Relaxed point defects in Rb3InSb2 (Ibam)

Each is one defect in a periodic cell, named by the atoms that it adds and removes. Nearby atoms may have rearranged, and its site needn't be the most stable one. Unless it was free, the lattice is the bulk crystal's, which may come from another functional.

Sb in place of one Rb atom (In8Rb23Sb17, charge +2), relaxed in r2SCAN+rVV10:
48
Lattice="8.6174 0 -7.5294 8.6174 0 7.5294 0 -15.7094 0" pbc="T T T"
In 8.322 -15.704 -5.635
Rb 8.617 -7.866 -5.65
Sb 10.23 -1.449 -3.914
Sb 11.328 -9.374 -3.772
Sb 5.93 -6.317 -3.764
Rb 11.142 -5.146 -3.809
Sb 6.907 -14.114 -3.746
Rb 10.444 -12.908 -3.697
Rb 6.181 -10.518 -3.721
Rb 6.769 -2.78 -3.736
Rb 12.993 -15.616 -2.078
In 4.34 -7.863 -1.863
Rb 8.624 -7.838 -1.877
In 12.95 -7.837 -1.909
In 8.537 -15.541 -1.838
Rb 4.325 -0.076 -1.732
Rb 1.797 -2.854 -0.107
Sb 10.275 -14.138 -0.048
Rb 15.452 -12.922 -0.024
Rb 2.514 -10.56 0.031
Rb 11.086 -10.531 -0.043
Sb 5.943 -9.439 -0.001
Sb 14.554 -9.385 -0.016
Sb 2.704 -6.358 0.01
Sb 11.323 -6.336 -0.006
Rb 14.78 -5.175 -0.035
Rb 6.132 -5.118 0.003
Rb 10.522 -2.746 0.019
Sb 15.554 -1.574 -0.031
Sb 7.096 -1.491 -0.013
Sb 1.663 -14.29 0.189
Rb 6.576 -13.099 0.261
Rb 12.901 -15.707 1.86
In 4.355 -7.863 1.878
Rb 8.625 -7.896 1.874
In 12.944 -7.862 1.882
Sb 3.423 -0.072 1.883
In 8.762 -0.004 1.878
Rb 6.621 -2.633 3.53
Rb 10.611 -12.968 3.708
Sb 5.959 -6.293 3.745
Sb 7.193 -14.154 3.795
Rb 6.136 -10.573 3.773
Sb 11.335 -9.383 3.779
Rb 11.067 -5.213 3.76
Sb 10.291 -1.592 3.776
Rb 8.624 -7.854 5.646
In 8.593 -0.168 5.593

Sb in place of one Rb atom (In8Rb23Sb17, charge -2), loosely relaxed in r2SCAN+rVV10:
48
Lattice="8.6174 0 -7.5294 8.6174 0 7.5294 0 -15.7094 0" pbc="T T T"
In 8.475 -0.123 -5.606
Rb 8.692 -7.857 -5.514
Sb 6.705 -14.426 -3.807
Rb 6.555 -2.76 -3.807
Sb 11.403 -9.477 -3.728
Sb 6.006 -6.368 -3.685
Sb 9.997 -1.711 -3.682
Rb 9.994 -12.906 -3.613
Rb 11.068 -5.238 -3.639
Rb 6.076 -10.901 -3.252
Rb 12.671 -15.643 -2.163
In 13.069 -7.919 -1.894
In 8.337 -0.126 -1.852
Rb 8.628 -8.283 -1.76
In 4.291 -7.852 -1.819
Rb 4.113 -0.247 -1.828
Sb 9.919 -14.104 -0.062
Rb 15.42 -13.077 -0.005
Sb 8.163 -11.6 0.01
Rb 11.545 -10.692 -0.038
Rb 2.258 -10.597 -0.007
Sb 14.8 -9.361 -0.002
Sb 11.372 -6.466 0.034
Rb 6.206 -5.275 0.041
Rb 14.806 -5.175 -0.001
Rb 10.235 -2.896 -0.019
Sb 15.493 -1.586 -0.047
Sb 1.599 -14.311 0.126
Sb 5.697 -9.52 0.06
Sb 2.665 -6.247 0.054
Sb 6.804 -1.658 0.091
Rb 1.923 -2.626 0.261
Rb 5.488 -13.816 0.654
Rb 12.685 -0.036 1.703
Rb 8.641 -8.26 1.811
In 13.082 -7.955 1.938
In 4.277 -7.855 1.919
In 8.49 -0.089 1.898
Rb 10.163 -12.823 3.443
Rb 6.228 -10.729 3.534
Sb 5.982 -6.305 3.739
Rb 11.112 -5.235 3.724
Rb 6.512 -2.611 3.733
Sb 10.134 -1.701 3.712
Sb 11.378 -9.405 3.813
Sb 6.965 -14.313 3.878
Rb 8.693 -7.729 5.583
In 8.631 -0.095 5.682

Sb in place of one Rb atom (In8Rb23Sb17, charge +1, atomic moments summing to 0.4 μB), relaxed in r2SCAN+rVV10:
48
Lattice="8.6174 0 -7.5294 8.6174 0 7.5294 0 -15.7094 0" pbc="T T T"
Rb 8.622 -7.868 -5.651
In 8.271 -0.006 -5.646
Sb 10.175 -1.478 -3.902
Sb 11.333 -9.383 -3.769
Sb 5.945 -6.316 -3.765
Rb 11.143 -5.159 -3.812
Sb 6.885 -14.137 -3.721
Rb 10.405 -12.901 -3.734
Rb 6.176 -10.528 -3.719
Rb 6.707 -2.757 -3.715
Rb 12.967 -15.578 -2.142
In 8.599 -15.573 -1.856
In 4.346 -7.867 -1.867
Rb 8.63 -7.835 -1.876
In 12.955 -7.837 -1.901
Rb 4.313 -0.113 -1.669
Rb 1.752 -2.867 -0.073
Sb 15.513 -1.565 -0.067
Sb 10.304 -14.123 -0.049
Rb 15.378 -12.942 -0.047
Rb 2.515 -10.55 0.021
Rb 11.085 -10.508 -0.031
Sb 5.958 -9.445 0.001
Sb 14.569 -9.39 -0.016
Sb 2.71 -6.351 0.008
Sb 11.33 -6.324 -0.003
Rb 14.783 -5.178 -0.032
Rb 6.138 -5.119 0.004
Rb 10.577 -2.723 0.006
Sb 7.144 -1.506 -0.019
Sb 1.603 -14.26 0.169
Rb 6.596 -13.131 0.26
In 8.783 -15.704 1.882
In 4.362 -7.866 1.878
Rb 8.631 -7.882 1.876
In 12.953 -7.863 1.88
Sb 3.36 -0.078 1.87
Rb 12.891 -0.006 1.855
Rb 6.63 -2.599 3.535
Rb 10.669 -12.988 3.724
Sb 5.959 -6.281 3.749
Sb 7.237 -14.135 3.812
Rb 6.145 -10.57 3.777
Sb 11.342 -9.393 3.775
Rb 11.083 -5.219 3.761
Sb 10.303 -1.602 3.783
Rb 8.635 -7.851 5.645
In 8.644 -0.133 5.62

Sb in place of one Rb atom (In8Rb23Sb17, charge -1, atomic moments summing to 0.5 μB), relaxed in r2SCAN+rVV10:
48
Lattice="8.6174 0 -7.5294 8.6174 0 7.5294 0 -15.7094 0" pbc="T T T"
In 8.461 -0.113 -5.612
Rb 8.711 -7.887 -5.522
Rb 6.525 -2.767 -3.855
Sb 6.662 -14.396 -3.844
Rb 10.024 -12.993 -3.678
Sb 11.405 -9.548 -3.699
Sb 6.005 -6.401 -3.685
Sb 9.967 -1.673 -3.652
Rb 11.111 -5.198 -3.629
Rb 6.156 -10.832 -3.407
Rb 12.653 -15.622 -2.143
In 4.286 -7.903 -1.878
In 13.06 -7.942 -1.876
Rb 4.108 -0.245 -1.853
In 8.238 -0.13 -1.871
Rb 8.673 -8.183 -1.785
Sb 9.715 -14.043 -0.058
Rb 15.457 -13.071 -0.006
Sb 8.167 -11.383 0.029
Rb 11.555 -10.734 -0.019
Rb 2.314 -10.627 -0.011
Sb 14.792 -9.383 0.011
Sb 11.381 -6.457 0.031
Rb 6.2 -5.266 0.039
Rb 14.806 -5.19 -0.006
Rb 10.179 -2.892 -0.024
Sb 15.497 -1.597 -0.043
Sb 1.619 -14.329 0.13
Sb 5.768 -9.523 0.057
Sb 2.725 -6.341 0.054
Sb 6.75 -1.647 0.111
Rb 1.938 -2.645 0.284
Rb 5.512 -13.775 0.668
Rb 12.642 -15.7 1.64
Rb 8.676 -8.17 1.831
In 13.073 -7.961 1.925
In 8.417 -0.089 1.923
In 4.265 -7.918 1.977
Rb 10.233 -12.932 3.557
Rb 6.284 -10.688 3.628
Sb 5.988 -6.359 3.736
Rb 11.125 -5.213 3.711
Sb 10.131 -1.663 3.679
Sb 11.38 -9.463 3.782
Rb 6.522 -2.634 3.757
Sb 6.952 -14.289 3.913
Rb 8.708 -7.774 5.601
In 8.629 -0.101 5.691

Rb in place of one Sb atom (In8Rb25Sb15, charge +2), loosely relaxed in r2SCAN+rVV10:
48
Lattice="8.6174 0 -7.5294 8.6174 0 7.5294 0 -15.7094 0" pbc="T T T"
In 8.683 -15.527 -6
Rb 8.562 -7.765 -5.561
Sb 10.294 -1.37 -4.02
Sb 6.977 -14.255 -3.87
Rb 7.017 -2.816 -3.898
Rb 11.185 -5.066 -3.751
Rb 6.159 -10.577 -3.694
Sb 11.307 -9.365 -3.737
Sb 5.86 -6.297 -3.728
Rb 10.38 -12.942 -3.588
Rb 12.952 -0.171 -1.973
In 8.663 -0.065 -2.002
In 12.927 -7.873 -1.829
In 4.345 -7.842 -1.82
Rb 8.573 -7.821 -1.849
Rb 4.557 -0.277 -1.847
Rb 11.011 -10.455 -0.15
Sb 10.333 -14.304 -0.091
Rb 7.005 -12.955 -0.131
Rb 10.529 -2.789 -0.072
Rb 14.694 -5.305 0.042
Rb 6.152 -5.082 -0.013
Rb 14.702 -13.119 0.13
Sb 5.916 -9.474 0.054
Sb 14.546 -9.45 0.072
Sb 11.266 -6.405 0.074
Sb 2.743 -6.315 0.082
Rb 1.673 -2.883 0.077
Sb 15.385 -1.827 0.078
Sb 7.161 -1.467 0.116
Rb 2.418 -10.068 0.22
Rb 4.492 -15.401 1.915
In 8.732 -15.653 1.991
Rb 8.612 -7.955 1.964
In 12.885 -7.932 1.967
In 4.397 -7.82 1.959
Rb 12.854 -0.293 1.977
Rb 10.792 -12.789 2.953
Rb 6.828 -2.903 3.62
Rb 6.136 -10.542 3.839
Sb 5.965 -6.347 3.847
Rb 11.082 -5.108 3.824
Sb 11.285 -9.437 3.934
Sb 7.188 -14.05 3.967
Sb 10.218 -1.37 4.06
Rb 8.608 -7.811 5.736
In 8.21 -0.331 5.778
Rb 9.986 -13.076 6.321

Rb in place of one Sb atom (In8Rb25Sb15, charge +1, atomic moments summing to 0.4 μB), relaxed in r2SCAN+rVV10:
48
Lattice="8.6174 0 -7.5294 8.6174 0 7.5294 0 -15.7094 0" pbc="T T T"
In 8.469 -15.693 -6.095
Rb 8.715 -7.978 -5.631
Sb 10.176 -1.364 -4.121
Sb 6.968 -14.211 -4.043
Rb 6.873 -2.788 -3.883
Sb 11.426 -9.422 -3.756
Sb 6.014 -6.377 -3.786
Rb 11.259 -5.043 -3.8
Rb 10.434 -13.002 -3.678
Rb 6.275 -10.594 -3.679
Rb 12.887 -0.332 -2.089
In 8.589 -0.013 -2.067
Rb 8.78 -7.691 -1.929
Rb 4.269 -15.399 -1.814
In 4.475 -7.871 -1.84
In 13.011 -7.909 -1.835
Sb 10.321 -14.346 -0.073
Sb 15.347 -1.891 -0.057
Rb 7.001 -12.885 -0.005
Rb 10.936 -10.445 -0.05
Sb 14.579 -9.586 0.031
Rb 6.213 -5.062 0.006
Rb 1.678 -2.91 -0.027
Rb 10.389 -2.794 -0.029
Sb 7.011 -1.4 -0.038
Sb 6.261 -9.234 0.054
Sb 2.827 -6.383 0.055
Sb 11.42 -6.383 0.079
Rb 14.859 -5.368 0.07
Rb 14.061 -13.279 0.151
Rb 3.069 -10.566 0.168
Rb 4.355 -15.342 1.79
In 12.978 -7.983 1.958
In 4.501 -7.816 1.954
Rb 12.857 -0.526 1.98
In 8.621 -0.008 1.952
Rb 8.792 -7.781 2.06
Rb 10.685 -13.083 3.41
Rb 6.218 -10.556 3.724
Rb 11.255 -5.088 3.831
Rb 6.821 -2.784 3.786
Sb 11.404 -9.522 3.924
Sb 6.041 -6.332 3.878
Sb 7.104 -14.124 3.965
Sb 10.158 -1.441 3.996
Rb 8.726 -7.861 5.742
In 8.464 -0.077 5.952
Rb 8.671 -12.205 6.78

Rb in place of one Sb atom (In8Rb25Sb15, charge -1, atomic moments summing to 0.4 μB), relaxed in r2SCAN+rVV10:
48
Lattice="8.6174 0 -7.5294 8.6174 0 7.5294 0 -15.7094 0" pbc="T T T"
In 8.831 -15.571 -5.644
Rb 8.59 -7.791 -5.631
Rb 6.763 -2.673 -3.924
Sb 11.32 -9.385 -3.786
Sb 5.962 -6.283 -3.799
Sb 6.85 -14.235 -3.662
Rb 6.085 -10.684 -3.725
Rb 11.13 -5.177 -3.725
Sb 10.195 -1.744 -3.625
Rb 10.291 -12.963 -3.448
Rb 4.242 -0.33 -1.957
Rb 8.635 -7.854 -1.894
In 12.989 -7.9 -1.868
In 4.391 -7.788 -1.917
In 8.539 -0.099 -1.897
Rb 12.864 -0.057 -1.866
Sb 10.169 -14.206 -0.017
Rb 2.246 -13.248 -0.039
Rb 15.4 -13.224 -0.022
Rb 6.777 -13.01 -0.001
Rb 11.141 -10.588 -0.006
Rb 2.377 -9.891 0.017
Sb 14.614 -9.493 0.002
Sb 5.945 -9.364 0.002
Sb 11.325 -6.413 0.004
Sb 2.764 -6.245 0.011
Rb 6.211 -5.14 0.002
Rb 14.656 -4.979 0.009
Rb 1.643 -2.768 -0.008
Rb 10.378 -2.814 -0.009
Sb 6.94 -1.64 -0.003
Sb 15.625 -1.434 -0.002
Rb 12.874 -0.019 1.848
Rb 8.636 -7.887 1.908
In 12.98 -7.912 1.878
In 4.401 -7.789 1.929
Rb 4.238 -0.338 1.949
In 8.542 -0.097 1.88
Rb 10.272 -12.957 3.425
Sb 10.22 -1.739 3.589
Sb 6.842 -14.246 3.651
Rb 6.077 -10.688 3.732
Rb 11.123 -5.177 3.72
Sb 11.319 -9.402 3.808
Sb 5.973 -6.278 3.803
Rb 6.79 -2.677 3.91
In 8.835 -15.578 5.623
Rb 8.596 -7.783 5.642

Rb in place of one In atom (In7Rb25Sb16, charge -2), relaxed in r2SCAN+rVV10:
48
Lattice="8.6174 0 -7.5294 8.6174 0 7.5294 0 -15.7094 0" pbc="T T T"
Rb 8.616 -15.706 -5.651
Rb 8.618 -7.87 -5.649
Rb 10.292 -12.959 -3.753
Sb 11.306 -9.404 -3.773
Sb 5.927 -6.306 -3.785
Rb 6.939 -2.751 -3.756
Rb 6.069 -10.543 -3.711
Rb 11.164 -5.167 -3.722
Sb 6.775 -13.924 -3.419
Sb 10.462 -1.787 -3.428
Rb 12.922 -15.528 -1.885
In 12.926 -7.881 -1.883
In 4.306 -7.818 -1.882
Rb 8.616 -7.834 -1.904
Rb 4.309 -0.19 -1.885
In 8.617 -0.003 -1.946
Sb 1.839 -13.925 -0.358
Sb 15.384 -1.785 -0.343
Rb 2.542 -10.543 -0.056
Sb 10.206 -14.131 0.006
Rb 15.562 -12.96 -0.02
Rb 11.097 -10.593 0.007
Sb 14.551 -9.396 0.008
Sb 5.95 -9.346 -0.011
Sb 11.283 -6.364 0.001
Sb 2.68 -6.315 0.022
Rb 14.691 -5.166 -0.045
Rb 6.138 -5.111 0.022
Rb 1.668 -2.751 -0.015
Sb 7.026 -1.573 0.014
Rb 6.671 -13.013 0.091
Rb 10.566 -2.691 0.087
In 8.616 -15.706 1.879
Rb 12.978 -15.707 1.88
In 4.327 -7.86 1.883
Rb 8.616 -7.872 1.881
In 12.906 -7.86 1.883
Rb 4.256 0 1.876
Sb 7.028 -14.124 3.748
Rb 10.559 -13.009 3.667
Rb 11.099 -5.111 3.741
Rb 6.666 -2.693 3.672
Sb 10.198 -1.585 3.741
Rb 6.132 -10.595 3.753
Sb 11.281 -9.346 3.775
Sb 5.952 -6.361 3.763
Rb 8.618 -7.835 5.67
In 8.613 -0.004 5.698

Rb in place of one In atom (In7Rb25Sb16, charge -1, atomic moments summing to 0.4 μB), relaxed in r2SCAN+rVV10:
48
Lattice="8.6174 0 -7.5294 8.6174 0 7.5294 0 -15.7094 0" pbc="T T T"
Rb 8.618 -15.705 -5.651
Rb 8.625 -7.87 -5.65
Sb 11.296 -9.403 -3.773
Sb 5.925 -6.297 -3.784
Rb 10.305 -12.931 -3.682
Rb 6.083 -10.532 -3.709
Rb 11.149 -5.18 -3.721
Rb 6.926 -2.78 -3.691
Sb 6.778 -13.975 -3.405
Sb 10.457 -1.741 -3.417
Rb 12.924 -15.474 -1.887
In 12.925 -7.885 -1.884
In 4.307 -7.813 -1.882
Rb 8.619 -7.834 -1.903
Rb 4.305 -0.25 -1.889
In 8.62 -0.004 -1.904
Sb 1.835 -13.972 -0.37
Sb 15.392 -1.737 -0.352
Rb 15.545 -12.931 -0.09
Rb 2.528 -10.53 -0.059
Rb 1.681 -2.78 -0.08
Sb 10.2 -14.12 0.022
Rb 11.087 -10.558 0.017
Sb 14.55 -9.404 0.006
Sb 5.944 -9.347 -0.012
Sb 11.29 -6.361 -0.001
Sb 2.676 -6.313 0.021
Rb 14.704 -5.178 -0.048
Rb 6.149 -5.144 0.034
Sb 7.035 -1.586 0.029
Rb 6.673 -12.986 0.118
Rb 10.562 -2.718 0.113
Rb 4.282 -15.706 1.879
In 8.615 -15.706 1.88
Rb 12.948 -15.706 1.88
In 4.318 -7.86 1.883
Rb 8.617 -7.871 1.88
In 12.915 -7.859 1.881
Rb 10.558 -12.985 3.644
Rb 6.665 -2.72 3.644
Sb 7.032 -14.116 3.734
Rb 6.144 -10.56 3.744
Rb 11.091 -5.148 3.728
Sb 10.195 -1.588 3.728
Sb 11.288 -9.346 3.775
Sb 5.946 -6.36 3.763
Rb 8.619 -7.835 5.671
In 8.611 -0.003 5.658

In in place of one Rb atom (In9Rb23Sb16, charge +2), relaxed in r2SCAN+rVV10:
48
Lattice="8.6174 0 -7.5294 8.6174 0 7.5294 0 -15.7094 0" pbc="T T T"
Rb 8.754 -7.919 -5.795
In 8.699 -0.004 -5.539
Rb 6.222 -10.518 -4.153
Sb 11.431 -9.483 -3.854
Rb 10.498 -12.995 -3.756
Sb 6.05 -6.412 -3.847
Rb 11.195 -5.019 -3.655
Rb 6.76 -2.792 -3.707
Sb 10.224 -1.47 -3.603
Sb 6.89 -13.949 -3.466
Rb 8.77 -7.919 -2.052
In 4.509 -8.077 -2.034
In 13.06 -7.886 -1.995
In 8.44 -0.087 -1.771
Rb 4.276 -15.644 -1.693
Rb 12.71 -15.579 -1.59
In 7.392 -12.364 -1.099
Sb 6.309 -9.863 -0.262
Sb 2.89 -6.492 -0.181
Rb 2.765 -10.715 -0.061
Rb 11.163 -10.485 -0.09
Sb 14.637 -9.383 -0.122
Sb 11.405 -6.349 -0.128
Rb 6.246 -5.199 -0.105
Sb 9.651 -13.83 0.035
Rb 15.447 -12.912 0.005
Rb 14.799 -5.099 0.022
Rb 1.772 -2.799 0.045
Sb 1.548 -14.174 0.106
Sb 6.924 -1.659 0.1
Rb 10.372 -2.807 0.212
Sb 15.457 -1.385 0.293
Rb 8.751 -7.943 1.742
In 13.003 -7.87 1.768
Rb 4.322 -15.569 1.913
In 4.225 -7.762 1.95
In 8.307 -15.632 1.992
Rb 12.722 -15.196 2.007
Rb 6.246 -10.699 3.531
Sb 11.41 -9.468 3.637
Sb 6.058 -6.368 3.606
Rb 11.248 -5.102 3.75
Rb 6.724 -2.714 3.79
Sb 10.16 -1.378 3.795
Rb 10.19 -12.927 3.931
Sb 6.809 -14.248 4.015
Rb 8.698 -7.951 5.524
In 8.507 -0.014 5.8

In in place of one Rb atom (In9Rb23Sb16, charge +1, atomic moments summing to 0.4 μB), relaxed in r2SCAN+rVV10:
48
Lattice="8.6174 0 -7.5294 8.6174 0 7.5294 0 -15.7094 0" pbc="T T T"
Rb 8.734 -7.905 -5.749
In 8.621 -15.668 -5.538
Rb 6.203 -10.518 -3.966
Sb 11.422 -9.452 -3.861
Sb 6.023 -6.368 -3.825
Rb 11.208 -5.115 -3.802
Rb 10.475 -12.982 -3.738
Rb 6.748 -2.744 -3.726
Sb 10.234 -1.496 -3.666
Sb 6.951 -14.011 -3.563
In 4.422 -7.952 -1.985
Rb 8.747 -7.9 -2.018
In 13.045 -7.885 -2
In 8.503 -0.077 -1.805
Rb 4.305 -15.576 -1.726
Rb 12.764 -15.628 -1.677
In 7.078 -12.681 -0.763
Sb 6.17 -9.606 -0.164
Rb 2.697 -10.709 -0.071
Rb 11.165 -10.491 -0.076
Sb 14.619 -9.379 -0.087
Sb 2.84 -6.395 -0.09
Sb 11.399 -6.348 -0.111
Rb 6.22 -5.165 -0.073
Sb 9.787 -13.896 0.032
Rb 15.428 -12.926 -0.006
Rb 14.806 -5.129 -0.013
Sb 1.541 -14.169 0.086
Rb 10.39 -2.802 0.121
Rb 1.797 -2.721 0.063
Sb 6.945 -1.617 0.074
Sb 15.496 -1.445 0.2
In 4.396 -7.928 1.805
Rb 8.738 -7.912 1.78
In 12.992 -7.86 1.802
Rb 4.337 -15.533 1.877
In 8.401 -15.652 1.965
Rb 12.787 -15.331 1.958
Rb 6.236 -10.692 3.555
Sb 6.052 -6.379 3.617
Sb 11.39 -9.447 3.68
Rb 11.216 -5.084 3.765
Rb 6.762 -2.723 3.777
Sb 10.201 -1.419 3.79
Rb 10.253 -12.945 3.879
Sb 6.866 -14.238 3.955
Rb 8.698 -7.903 5.563
In 8.535 -0.015 5.767

One Rb vacancy (In16Rb47Sb32, charge -1), relaxed in r2SCAN+rVV10:
95
Lattice="17.2347 0 0 8.6174 0 -15.0589 8.6174 15.7094 0" pbc="T T T"
Rb 19.714 5.142 -15.055
Sb 28.546 9.371 -15.055
Rb 14.755 10.567 -15.053
Sb 10.148 1.563 -15.04
Sb 24.322 14.144 -15.041
Rb 15.289 2.565 -14.914
Rb 19.177 13.143 -14.913
In 17.296 0 -13.178
Rb 21.543 0.004 -13.179
In 12.927 7.825 -13.177
Rb 17.235 7.852 -13.178
In 21.543 7.881 -13.177
Rb 25.852 7.851 -13.175
In 17.171 15.708 -13.177
Rb 10.561 2.562 -11.443
Rb 23.911 13.144 -11.443
Sb 15.701 1.563 -11.315
Sb 24.208 1.576 -11.289
Rb 19.122 2.715 -11.296
Rb 14.752 5.11 -11.289
Rb 23.373 5.139 -11.299
Sb 11.303 6.281 -11.294
Sb 19.927 6.338 -11.295
Sb 14.542 9.371 -11.297
Sb 23.166 9.427 -11.296
Rb 19.718 10.598 -11.291
Rb 28.331 10.57 -11.302
Rb 15.344 12.994 -11.298
Sb 18.765 14.143 -11.316
Sb 27.496 14.133 -11.291
Rb 21.542 15.706 -9.714
In 17.266 0.014 -9.439
Rb 21.542 -0.001 -9.392
In 12.921 7.838 -9.416
Rb 17.235 7.857 -9.406
In 21.549 7.872 -9.415
Rb 25.853 7.855 -9.413
In 17.202 15.691 -9.439
Sb 10.243 1.51 -7.579
Rb 15.408 2.692 -7.57
Rb 11.107 5.093 -7.557
Rb 23.363 10.615 -7.554
Rb 19.061 13.017 -7.569
Sb 24.226 14.197 -7.576
Sb 18.86 1.542 -7.508
Rb 6.806 2.713 -7.538
Rb 19.735 5.121 -7.529
Sb 14.544 6.305 -7.527
Sb 23.167 6.323 -7.535
Sb 11.303 9.385 -7.534
Sb 19.926 9.403 -7.524
Rb 14.735 10.587 -7.526
Rb 27.664 12.997 -7.537
Sb 15.608 14.166 -7.504
Rb 12.926 0.002 -5.713
Rb 4.308 0.002 -5.583
In 8.618 0.014 -5.648
Rb 8.618 7.852 -5.647
In 12.925 7.854 -5.648
Rb 17.234 7.852 -5.647
In 21.544 7.853 -5.647
In 25.851 15.698 -5.648
Sb 15.6 1.536 -3.789
Rb 10.428 2.712 -3.759
Rb 14.733 5.121 -3.766
Sb 11.301 6.325 -3.76
Sb 19.926 6.305 -3.767
Sb 14.544 9.404 -3.77
Sb 23.167 9.385 -3.761
Rb 19.737 10.588 -3.769
Rb 24.041 12.998 -3.761
Sb 18.868 14.172 -3.791
Sb 6.988 1.51 -3.721
Rb 19.062 2.694 -3.729
Rb 6.127 5.093 -3.737
Rb 11.107 10.617 -3.74
Rb 15.406 13.016 -3.731
Sb 10.246 14.198 -3.724
Rb 12.926 -0.001 -1.912
In 17.205 0.014 -1.861
In 21.549 7.838 -1.879
Rb 8.618 7.856 -1.883
In 12.92 7.872 -1.88
Rb 17.234 7.858 -1.889
In 17.266 15.694 -1.86
Rb 4.309 -0.002 -1.586
Sb 10.259 1.576 -0.008
Rb 15.345 2.716 -0.001
Rb 19.717 5.111 -0.006
Sb 5.932 6.282 -0.001
Sb 14.541 6.338 0
Sb 11.303 9.426 0.001
Rb 14.752 10.597 -0.005
Rb 19.125 12.994 0.001
Sb 24.208 14.134 -0.01
